Relaxed structures from a DFT study of interstitial H near the interface of amorphous HfO2 on amorphous In3GaZn2O8

They can include metastable forms and reference structures, such as a clean host or a free molecule. Learned potentials proposed many of the starting structures, and made any amorphous part.

A periodic cell (Ga10HHf40In30O160Zn20, charge -1), relaxed in r2SCAN:
261
Lattice="11 0 0 0 11 0 0 0 26.6804" pbc="T T T"
O 4.323 5.747 0.317
In 1.7 9.255 0.251
O 5.043 0.011 0.488
Ga 0.816 4.088 0.734
O 3.451 8.267 0.716
In 9.598 1.839 0.941
O 10.497 5.409 0.921
Zn 5.079 1.876 1.064
O 0.367 7.803 1.12
O 6.996 5.29 1.428
Zn 6.88 7.383 1.416
O 7.395 9.677 1.475
O 8.823 7.345 1.575
In 9.596 9.391 1.792
In 1.885 0.963 1.95
O 0.575 2.613 1.904
In 4.862 9.509 1.942
O 0.691 10.227 1.897
O 1.929 5.054 1.976
In 3.655 6.508 2.111
Zn 7.216 0.419 2.314
O 3.573 2.168 2.407
In 8.874 5.271 2.354
Ga 0.719 6.463 2.391
O 9.227 0.412 2.478
O 6.428 2.274 2.514
Zn 5.922 4.113 2.467
O 9.143 3.205 2.776
O 5.379 7.611 2.764
O 3.126 10.422 2.914
Zn 3.025 3.805 3.293
O 2.103 7.355 3.27
O 4.604 5.023 3.471
O 5.777 10.707 3.546
O 10.502 5.938 3.666
In 1.533 9.264 3.693
Zn 4.233 0.859 3.828
O 10.257 9.093 3.888
Zn 7.752 2.449 3.988
In 0.008 3.384 3.996
O 0.698 1.281 4.273
O 7.892 5.613 4.258
In 9.956 0.129 4.525
In 5.79 6.57 4.687
In 9.255 7.378 4.702
O 1.873 3.964 4.798
O 7.298 8.101 4.861
O 8.014 0.692 4.951
In 6.65 9.947 5.327
O 3.511 1.351 5.493
O 7.085 3.097 5.712
O 9.822 3.659 5.662
O 3.848 6.905 5.654
O 1.867 9.312 5.745
Ga 8.118 4.656 5.889
In 1.554 1.139 6.244
In 2.648 5.248 6.259
O 4.758 9.716 6.314
O 6.362 5.534 6.415
O 10.674 0.03 6.532
Ga 3.375 8.469 6.503
O 9.956 7.916 6.574
Ga 4.282 0.419 6.905
Zn 5.551 3.593 6.919
In 7.67 1.413 6.99
Zn 0.363 9.168 7.006
O 7.484 10.334 7.214
O 5.604 1.558 7.428
O 3.885 4.25 7.546
O 8.87 5.312 7.473
O 1.059 5.518 7.519
In 10.614 3.965 7.708
O 2.762 0.288 7.902
O 0.898 2.247 7.941
Ga 9.227 7.042 7.986
O 9.13 2.293 8.111
O 2.886 8.086 8.235
Zn 6.489 6.044 8.253
In 10.365 0.549 8.605
O 6.425 4.044 8.828
O 7.635 7.552 8.803
O 0.541 9.742 8.88
Zn 1.54 6.724 9.016
In 7.071 9.646 9.113
O 10.463 6.985 9.348
Zn 5.482 1.263 9.444
Zn 2.204 1.931 9.36
In 2.692 9.763 9.534
In 4.418 4.463 9.608
O 5.004 10.348 9.623
O 7.355 1.135 9.732
In 8.083 3.301 9.817
O 10.085 4.208 9.836
O 9.115 9.985 9.758
O 4.07 2.435 9.879
O 5.438 6.397 9.918
O 2.767 5.679 10.256
Ga 10.561 8.761 10.341
O 10.494 1.157 10.57
O 2.406 0.444 10.742
O 1.417 8.016 10.681
Ga 9.864 5.884 10.86
O 1.739 2.965 11.183
In 7.197 7.105 11.177
In 3.944 7.176 11.166
O 6.722 9.119 11.176
In 8.591 0.453 11.296
O 8.083 5.22 11.273
O 9.313 7.651 11.496
In 10.684 2.988 11.63
O 3.604 9.128 11.628
Ga 5.217 10.117 11.633
O 8.567 2.601 11.809
Zn 0.87 0.364 11.857
In 3.666 1.926 11.917
O 4.164 4.101 12.076
In 2.12 4.804 12.099
O 10.941 9.677 12.1
O 5.562 0.914 12.229
O 10.95 5.149 12.205
O 5.549 6.763 12.626
In 1.53 8.379 12.757
Zn 8.076 4.083 12.976
O 0.025 1.488 13.224
O 2.744 6.622 13.181
O 8.255 10.666 13.17
Ga 5.077 5.101 13.305
In 9.485 8.845 13.491
O 2.821 1.008 13.589
O 5.361 9.853 13.634
O 6.414 3.998 13.875
O 10.982 7.359 13.852
O 1.385 3.929 13.955
O 7.902 7.653 14.082
Zn 6.055 8.095 14.064
Hf 6.56 0.48 14.174
O 9.33 4.308 14.432
Hf 0.032 5.476 14.407
Zn 3.563 10.383 14.473
Zn 9.867 0.696 14.665
Hf 1.403 2.062 14.711
O 2.319 8.856 14.699
O 4.293 5.277 14.989
O 10.681 9.986 15.127
O 8.158 1.34 15.189
O 5.297 1.794 15.299
Hf 3.138 6.978 15.318
O 4.891 7.949 15.644
Zn 8.251 6.691 15.667
O 10.743 2.261 15.814
Hf 5.759 3.896 15.857
O 1.51 5.87 15.884
O 6.752 10.445 15.97
H 4.436 10.484 15.999
O 2.208 0.305 16.086
O 2.624 2.786 16.175
O 9.976 5.888 16.198
Hf 9.295 3.684 16.446
O 6.781 5.539 16.379
Hf 1.083 9.64 16.542
O 7.349 3.001 16.716
Hf 4.006 1.257 16.8
O 7.544 7.909 17.102
Hf 5.718 9.041 17.143
Hf 7.649 0.966 17.159
O 2.325 7.937 17.22
O 4.598 3.5 17.444
O 10.616 8.237 17.436
O 0.088 4.165 17.612
Hf 0.539 6.433 17.648
O 9.287 10.716 17.642
Hf 1.951 3.421 17.922
O 9.257 2.139 18.14
O 5.776 1.194 18.155
O 8.621 4.73 18.153
Hf 6.996 6.028 18.347
O 5.194 7.447 18.392
Hf 8.869 8.829 18.377
O 4.3 9.976 18.411
O 1.076 10.623 18.434
O 3.224 1.906 18.629
O 7.073 9.966 18.622
O 2.129 5.243 18.742
O 0.818 2.163 19.12
Hf 10.374 0.595 19.16
Hf 3.516 8.207 19.318
Hf 5.169 2.979 19.384
Hf 9.971 3.722 19.421
O 5.981 4.789 19.431
O 10.612 5.898 19.523
O 8.244 7.187 19.524
O 1.404 7.75 19.736
Hf 2.36 0.697 20.046
O 9.87 9.515 20.034
Hf 5.826 10.765 20.025
O 6.764 2.29 20.401
O 4.386 1.087 20.666
O 9.702 1.987 20.668
O 8.625 4.521 20.725
Hf 1.459 5.832 20.651
O 3.556 6.639 20.656
O 2.607 9.756 20.714
O 4.965 9.09 20.826
O 0.514 0.226 20.982
O 0.408 4.021 21.039
O 4.236 3.696 21.101
Hf 9.229 6.366 21.143
Hf 0.605 9.112 21.162
O 7.167 10.68 21.469
O 2.199 1.943 21.696
Hf 7.393 3.406 21.881
O 0.042 7.009 21.89
Hf 0.209 2.168 22.042
O 7.948 7.636 22.087
Hf 4.367 5.504 22.162
O 6.38 5.167 22.383
O 2.22 5.655 22.534
Hf 3.839 9.139 22.543
Hf 4.056 2.158 22.602
Hf 8.139 9.543 22.667
O 1.901 8.586 22.803
O 10.162 9.415 22.804
O 4.129 0.037 23.077
O 8.854 5.439 23.083
O 6.117 2.34 23.195
O 8.812 2.642 23.218
O 4.774 7.383 23.235
O 3.99 4.071 23.592
O 0.536 0.691 23.708
O 0.357 3.259 23.794
Hf 7.222 6.585 23.783
Hf 1.31 6.889 23.815
O 7.241 8.654 24.281
O 8.568 10.945 24.251
O 3.152 1.844 24.525
Hf 9.669 4.234 24.517
Hf 7.462 1.725 24.642
Hf 10.461 10.262 24.682
O 3.707 9.208 24.838
O 6.086 0.201 24.898
O 10.901 5.919 24.91
O 5.717 5.804 24.987
O 2.772 6.331 25.046
Hf 4.083 0.132 25.225
Hf 1.12 1.917 25.237
O 0.546 8.518 25.236
O 7.996 3.522 25.457
O 8.365 6.261 25.498
Hf 3.837 4.33 25.566
Hf 4.457 7.399 25.576
Hf 7.242 9.92 26.079
O 10.812 0.587 26.194
O 10.557 3.151 26.194
O 2.138 3.53 26.25
O 9.251 9.164 26.218
O 5.264 3.143 26.317
Zn 6.731 4.705 26.297
Hf 9.992 7.122 26.349
O 2.357 0.318 26.491
O 7.89 0.988 26.619
O 6.008 8.305 26.572

A periodic cell (Ga10HHf40In30O160Zn20, charge -1), relaxed in r2SCAN:
261
Lattice="11 0 0 0 11 0 0 0 26.6804" pbc="T T T"
O 4.35 5.735 0.33
In 1.729 9.252 0.259
O 5.064 0.01 0.512
Ga 0.844 4.087 0.746
O 3.473 8.256 0.731
O 10.515 5.397 0.913
In 9.622 1.841 0.955
Zn 5.076 1.877 1.08
O 0.406 7.788 1.128
O 7.01 5.303 1.434
Zn 6.912 7.393 1.425
O 7.422 9.649 1.476
O 8.859 7.339 1.583
In 9.62 9.388 1.795
O 0.595 2.618 1.918
O 0.712 10.21 1.902
In 1.884 0.954 2.003
O 1.95 5.054 1.981
In 4.871 9.503 1.951
In 3.67 6.503 2.114
Zn 7.233 0.425 2.253
In 8.893 5.262 2.341
O 3.581 2.16 2.41
Ga 0.741 6.457 2.404
O 9.247 0.404 2.477
O 6.435 2.276 2.509
Zn 5.943 4.117 2.47
O 9.151 3.195 2.751
O 5.394 7.609 2.76
O 3.144 10.411 2.932
Zn 3.043 3.796 3.29
O 2.124 7.338 3.294
O 4.612 5.019 3.469
O 5.804 10.715 3.517
O 10.521 5.916 3.665
In 1.55 9.249 3.702
Zn 4.266 0.86 3.822
O 10.277 9.085 3.883
Zn 7.768 2.431 3.97
In 0.017 3.375 3.977
O 0.731 1.258 4.242
O 7.905 5.612 4.233
In 9.972 0.124 4.517
In 5.797 6.578 4.662
In 9.265 7.369 4.681
O 1.878 3.942 4.785
O 7.311 8.098 4.843
O 8.033 0.696 4.936
In 6.666 9.949 5.288
O 3.544 1.363 5.479
O 9.808 3.621 5.622
O 7.069 3.089 5.682
O 3.867 6.916 5.652
O 1.888 9.308 5.747
Ga 8.107 4.643 5.853
In 1.585 1.154 6.221
In 2.65 5.263 6.208
O 4.779 9.72 6.298
O 6.345 5.51 6.36
O 10.704 0.041 6.506
O 9.954 7.942 6.543
Ga 3.395 8.475 6.512
Ga 4.299 0.42 6.896
Zn 5.527 3.579 6.886
In 7.66 1.423 6.972
Zn 0.375 9.171 6.986
O 7.502 10.345 7.16
O 5.603 1.565 7.436
O 8.887 5.319 7.406
O 3.853 4.233 7.5
O 1.053 5.531 7.453
In 10.616 3.974 7.651
O 2.772 0.299 7.88
O 0.9 2.264 7.903
Ga 9.216 7.048 7.935
O 9.116 2.325 8.079
Zn 6.385 6.077 8.167
O 2.902 8.092 8.243
In 10.38 0.577 8.557
O 7.597 7.533 8.706
O 6.367 4.091 8.788
O 0.584 9.761 8.847
Zn 1.541 6.719 8.958
In 7.088 9.662 9.038
O 10.506 7.037 9.266
Zn 2.155 1.949 9.371
Zn 5.431 1.249 9.466
In 2.734 9.802 9.535
In 4.344 4.451 9.561
O 4.998 10.327 9.607
O 7.317 1.165 9.689
In 8.038 3.353 9.739
O 9.133 10.044 9.659
O 10.066 4.265 9.767
O 5.293 6.437 9.803
O 4.031 2.434 9.899
O 2.688 5.62 10.245
Ga 10.583 8.824 10.233
O 10.493 1.222 10.501
O 2.341 0.454 10.727
O 1.508 8.027 10.682
Ga 9.841 5.923 10.761
In 7.036 7.043 11.003
O 6.804 9.081 11.033
In 3.765 7.213 11.092
In 8.603 0.554 11.224
O 1.662 2.985 11.16
O 8.045 5.263 11.158
O 9.243 7.675 11.278
In 10.612 3.061 11.559
O 8.49 2.704 11.729
O 3.668 9.15 11.718
Ga 5.312 10.03 11.655
Zn 0.804 0.434 11.912
In 3.565 1.87 11.945
O 10.9 9.685 12.013
O 4.042 4.017 12.146
In 2.046 4.785 12.132
O 10.892 5.26 12.168
O 5.435 0.849 12.252
O 5.397 6.695 12.501
In 1.388 8.367 12.778
Zn 8.054 4.213 12.905
O 10.74 1.605 13.14
In 9.123 8.76 13.068
O 8.425 10.756 13.086
O 2.577 6.605 13.229
Ga 4.991 5.065 13.272
O 6.051 9.6 13.433
O 2.338 1.087 13.475
O 6.414 4.093 13.841
O 7.829 7.406 13.925
O 10.734 7.542 13.858
O 1.188 3.983 13.993
Zn 5.967 7.835 14.043
Hf 6.26 0.36 14.233
H 4.465 10.813 14.237
O 9.209 4.589 14.416
Hf 10.955 5.634 14.382
Zn 9.666 0.644 14.541
Zn 2.991 10.545 14.472
Hf 1.028 2.107 14.721
O 2.159 8.792 14.74
O 4.309 5.326 15.006
O 5.137 1.998 15.171
Hf 3.117 7.023 15.347
O 7.983 0.465 15.42
O 0.401 10.94 15.372
Zn 8.284 6.706 15.592
O 4.886 8.013 15.641
O 10.292 2.389 15.694
Hf 5.758 3.896 15.801
O 1.471 5.948 15.852
O 2.378 2.397 16.23
O 9.99 5.968 16.274
O 5.79 10.779 16.258
Hf 9.201 3.884 16.43
O 6.928 5.461 16.402
O 7.428 2.838 16.451
O 2.957 10.767 16.467
Hf 1.236 9.752 16.714
Hf 4.285 1.213 16.858
O 7.619 7.976 17.024
Hf 5.781 8.952 17.203
Hf 7.741 0.935 17.324
O 2.484 7.846 17.333
O 4.566 3.451 17.395
O 10.751 8.283 17.417
O 0.111 4.111 17.595
Hf 0.618 6.416 17.671
O 9.45 10.691 17.683
Hf 2.003 3.321 17.927
O 8.605 4.668 18.236
O 5.894 1.291 18.343
O 9.192 2.08 18.303
Hf 7.036 6.021 18.358
O 5.269 7.381 18.418
Hf 8.99 8.822 18.36
O 4.469 9.888 18.565
O 7.19 10.028 18.551
O 1.194 10.652 18.551
O 3.313 1.878 18.699
O 2.149 5.199 18.736
O 0.848 2.142 19.146
Hf 10.421 0.574 19.271
Hf 3.548 8.146 19.328
Hf 10.024 3.682 19.437
O 5.959 4.817 19.377
Hf 5.195 3.002 19.451
O 10.648 5.876 19.523
O 8.302 7.194 19.498
O 1.439 7.725 19.761
O 9.946 9.485 20.046
Hf 2.452 0.67 20.103
Hf 5.876 10.715 20.056
O 6.785 2.439 20.529
O 4.481 1.049 20.744
Hf 1.498 5.787 20.654
O 3.595 6.601 20.661
O 2.696 9.706 20.741
O 9.784 1.963 20.753
O 8.695 4.508 20.751
O 0.595 0.192 21.048
O 5.09 9.06 20.954
O 4.237 3.7 21.142
O 0.466 4.001 21.056
Hf 9.272 6.355 21.14
Hf 0.672 9.081 21.2
O 7.324 10.69 21.402
O 2.271 1.927 21.733
O 0.074 6.983 21.905
Hf 7.473 3.478 21.999
Hf 0.291 2.158 22.098
O 8.01 7.623 22.099
Hf 4.381 5.503 22.201
O 6.396 5.205 22.388
O 2.247 5.642 22.547
Hf 4.127 2.155 22.649
Hf 3.888 9.137 22.585
Hf 8.191 9.539 22.668
O 1.938 8.569 22.829
O 10.204 9.403 22.822
O 4.171 0.035 23.124
O 8.846 5.377 23.101
O 6.169 2.368 23.275
O 8.878 2.619 23.303
O 4.775 7.367 23.289
O 4.024 4.067 23.623
O 0.591 0.678 23.746
O 0.423 3.258 23.832
Hf 7.252 6.591 23.805
Hf 1.341 6.872 23.831
O 7.259 8.654 24.273
O 8.599 10.928 24.271
O 3.204 1.847 24.564
Hf 9.714 4.211 24.554
Hf 7.504 1.718 24.697
Hf 10.493 10.253 24.703
O 6.122 0.189 24.924
O 10.923 5.912 24.913
O 3.726 9.203 24.874
O 5.754 5.793 25.002
O 2.79 6.306 25.07
Hf 4.116 0.125 25.26
Hf 1.167 1.896 25.282
O 0.575 8.507 25.25
O 8.049 3.511 25.527
O 8.395 6.275 25.506
Hf 3.866 4.31 25.592
Hf 4.477 7.38 25.589
Hf 7.273 9.892 26.078
O 10.832 0.572 26.219
O 10.602 3.13 26.212
O 9.281 9.151 26.223
O 5.304 3.135 26.335
O 2.175 3.512 26.286
Zn 6.757 4.698 26.312
Hf 10.028 7.117 26.358
O 2.379 0.318 26.512
O 6.032 8.292 26.567
O 7.912 0.964 26.662

A periodic cell (Ga10HHf40In30O160Zn20, net moment 1 μB), relaxed in r2SCAN:
261
Lattice="11 0 0 0 11 0 0 0 26.6804" pbc="T T T"
O 4.339 5.739 0.33
In 1.715 9.251 0.266
O 5.058 0.008 0.514
Ga 0.832 4.082 0.745
O 3.466 8.26 0.726
O 10.5 5.393 0.913
In 9.618 1.834 0.955
Zn 5.06 1.875 1.083
O 0.393 7.786 1.129
O 6.995 5.297 1.43
Zn 6.894 7.386 1.424
O 7.406 9.656 1.481
O 8.842 7.34 1.585
In 9.602 9.388 1.795
O 0.575 2.612 1.916
O 0.69 10.214 1.904
In 1.872 0.954 1.987
O 1.932 5.052 1.984
In 4.855 9.505 1.959
In 3.648 6.505 2.111
Zn 7.21 0.417 2.282
In 8.874 5.261 2.342
O 3.562 2.16 2.417
Ga 0.722 6.454 2.408
O 9.223 0.406 2.481
O 6.417 2.273 2.51
Zn 5.916 4.117 2.462
O 9.132 3.196 2.764
O 5.376 7.607 2.76
O 3.118 10.409 2.933
Zn 3.016 3.797 3.296
O 2.105 7.339 3.295
O 4.589 5.019 3.47
O 5.774 10.708 3.542
O 10.496 5.919 3.668
In 1.525 9.249 3.705
Zn 4.234 0.858 3.83
O 10.251 9.086 3.889
Zn 7.739 2.435 3.971
In 10.982 3.385 3.986
O 7.875 5.62 4.239
O 0.678 1.276 4.261
In 9.934 0.124 4.518
In 5.756 6.58 4.664
In 9.226 7.373 4.673
O 1.845 3.941 4.792
O 7.994 0.691 4.947
O 7.269 8.096 4.876
In 6.626 9.945 5.325
O 3.483 1.35 5.481
O 9.775 3.655 5.641
O 7.034 3.097 5.679
O 3.825 6.914 5.675
O 1.834 9.297 5.76
Ga 8.069 4.651 5.857
In 1.525 1.174 6.229
In 2.595 5.267 6.216
O 4.728 9.713 6.329
O 6.298 5.512 6.366
O 10.648 0.045 6.52
Ga 3.341 8.469 6.526
O 9.881 7.942 6.554
Ga 4.242 0.418 6.896
Zn 5.479 3.592 6.869
In 7.614 1.431 6.964
Zn 0.304 9.175 6.977
O 7.447 10.357 7.21
O 5.55 1.575 7.413
O 8.802 5.318 7.447
O 3.805 4.233 7.501
O 0.996 5.539 7.464
In 10.562 3.984 7.666
O 2.715 0.308 7.891
O 0.84 2.266 7.923
Ga 9.122 7.059 7.938
O 9.065 2.329 8.085
Zn 6.346 6.065 8.175
O 2.831 8.094 8.265
In 10.302 0.581 8.565
O 6.319 4.081 8.8
O 7.515 7.561 8.75
O 0.485 9.762 8.859
Zn 1.45 6.724 8.968
In 7.013 9.682 9.103
O 10.391 7.021 9.279
Zn 5.404 1.313 9.421
Zn 2.118 1.947 9.359
In 2.625 9.806 9.508
In 4.298 4.46 9.555
O 4.959 10.382 9.59
O 7.274 1.198 9.705
O 9.041 10.029 9.736
In 8.002 3.359 9.753
O 10.032 4.243 9.797
O 5.258 6.427 9.824
O 3.976 2.443 9.891
O 2.631 5.641 10.228
Ga 10.502 8.795 10.252
O 10.421 1.203 10.52
O 2.306 0.46 10.736
O 1.308 7.994 10.705
Ga 9.788 5.909 10.777
In 6.991 7.065 11.004
In 3.737 7.195 11.088
O 1.641 2.964 11.191
O 7.99 5.261 11.166
O 6.627 9.096 11.182
In 8.517 0.567 11.257
O 9.152 7.663 11.33
In 10.592 3.036 11.59
O 3.512 9.154 11.564
Ga 5.12 10.129 11.563
O 8.48 2.695 11.768
Zn 0.76 0.393 11.851
In 3.561 1.924 11.937
O 4.045 4.082 12.092
In 2.016 4.792 12.108
O 10.807 9.695 12.072
O 5.434 0.886 12.238
O 10.852 5.243 12.18
O 5.366 6.781 12.542
In 1.337 8.347 12.781
Zn 8.039 4.214 12.905
In 9.134 8.793 13.095
O 8.091 10.69 13.057
O 10.799 1.513 13.154
O 2.563 6.59 13.196
Ga 4.967 5.117 13.265
O 2.583 1.006 13.563
O 5.125 9.849 13.651
O 6.388 4.123 13.804
O 10.696 7.512 13.88
O 1.21 3.932 13.96
O 7.721 7.593 14.008
Zn 5.848 8.068 13.986
Hf 6.344 0.374 14.237
Zn 3.332 10.38 14.34
O 9.184 4.603 14.42
Hf 10.964 5.595 14.383
Zn 9.757 0.719 14.67
Hf 1.161 2.039 14.694
O 2.215 8.77 14.682
H 7.25 9.166 14.911
O 4.291 5.295 15.001
O 5.202 1.926 15.091
Hf 3.118 6.989 15.348
O 8.056 0.503 15.411
O 0.454 10.941 15.378
Zn 8.273 6.682 15.582
O 10.415 2.429 15.671
O 4.876 7.967 15.676
Hf 5.8 3.897 15.771
O 1.473 5.912 15.843
O 2.444 2.387 16.228
O 5.809 10.781 16.2
O 9.994 5.957 16.264
O 3.084 10.736 16.291
O 7.465 2.833 16.411
Hf 9.248 3.869 16.441
O 6.915 5.462 16.393
Hf 1.341 9.743 16.67
Hf 4.322 1.213 16.849
O 7.651 7.926 17.055
Hf 5.82 8.936 17.184
Hf 7.78 0.945 17.34
O 4.634 3.415 17.348
O 2.49 7.832 17.292
O 10.79 8.298 17.38
O 0.133 4.119 17.601
Hf 0.642 6.429 17.668
O 9.471 10.698 17.668
Hf 2.018 3.326 17.917
O 8.621 4.665 18.224
O 5.932 1.284 18.326
O 9.236 2.095 18.257
Hf 9.034 8.818 18.344
Hf 7.067 6.027 18.36
O 5.305 7.4 18.425
O 4.488 9.902 18.517
O 7.218 10.03 18.514
O 1.278 10.678 18.477
O 3.351 1.884 18.68
O 2.182 5.194 18.724
O 0.888 2.146 19.13
Hf 10.479 0.574 19.236
Hf 5.228 3.005 19.445
Hf 10.048 3.691 19.441
O 5.962 4.826 19.355
Hf 3.594 8.155 19.354
O 10.673 5.881 19.511
O 8.335 7.202 19.503
O 1.476 7.726 19.741
O 10.005 9.493 20.005
Hf 5.893 10.701 20.032
Hf 2.493 0.676 20.093
O 6.821 2.451 20.507
Hf 1.522 5.789 20.646
O 4.513 1.042 20.73
O 9.819 1.951 20.715
O 8.711 4.511 20.741
O 3.617 6.592 20.657
O 2.714 9.71 20.732
O 5.083 9.044 20.912
O 0.63 0.189 21.012
O 0.484 4.001 21.045
O 4.269 3.693 21.138
Hf 9.289 6.358 21.148
Hf 0.698 9.079 21.195
O 7.332 10.665 21.378
O 2.292 1.927 21.72
O 0.096 6.988 21.89
Hf 7.485 3.487 21.998
Hf 0.311 2.15 22.087
O 8.024 7.622 22.101
Hf 4.392 5.497 22.21
O 6.405 5.207 22.386
O 2.256 5.644 22.541
Hf 3.903 9.134 22.587
Hf 4.144 2.152 22.651
Hf 8.199 9.537 22.668
O 1.958 8.568 22.825
O 10.215 9.406 22.801
O 4.187 0.033 23.116
O 8.852 5.375 23.092
O 6.183 2.362 23.257
O 8.894 2.615 23.283
O 4.798 7.368 23.277
O 4.03 4.058 23.623
O 0.598 0.675 23.73
O 0.433 3.254 23.819
Hf 7.252 6.594 23.807
Hf 1.345 6.872 23.831
O 7.262 8.657 24.269
O 8.608 10.927 24.257
Hf 9.722 4.206 24.545
O 3.208 1.839 24.559
Hf 7.517 1.71 24.685
Hf 10.5 10.252 24.695
O 6.126 0.193 24.925
O 10.925 5.911 24.909
O 3.739 9.199 24.86
O 5.751 5.791 25.002
O 2.796 6.304 25.058
O 0.577 8.505 25.244
Hf 4.119 0.12 25.261
Hf 1.17 1.895 25.274
O 8.045 3.512 25.5
O 8.393 6.275 25.5
Hf 3.86 4.311 25.595
Hf 4.48 7.38 25.593
Hf 7.272 9.895 26.082
O 10.836 0.569 26.207
O 10.597 3.125 26.203
O 9.28 9.153 26.222
O 5.294 3.14 26.347
O 2.169 3.509 26.287
Zn 6.756 4.688 26.307
Hf 10.022 7.114 26.357
O 2.377 0.311 26.51
O 7.921 0.964 26.646
O 6.034 8.29 26.563
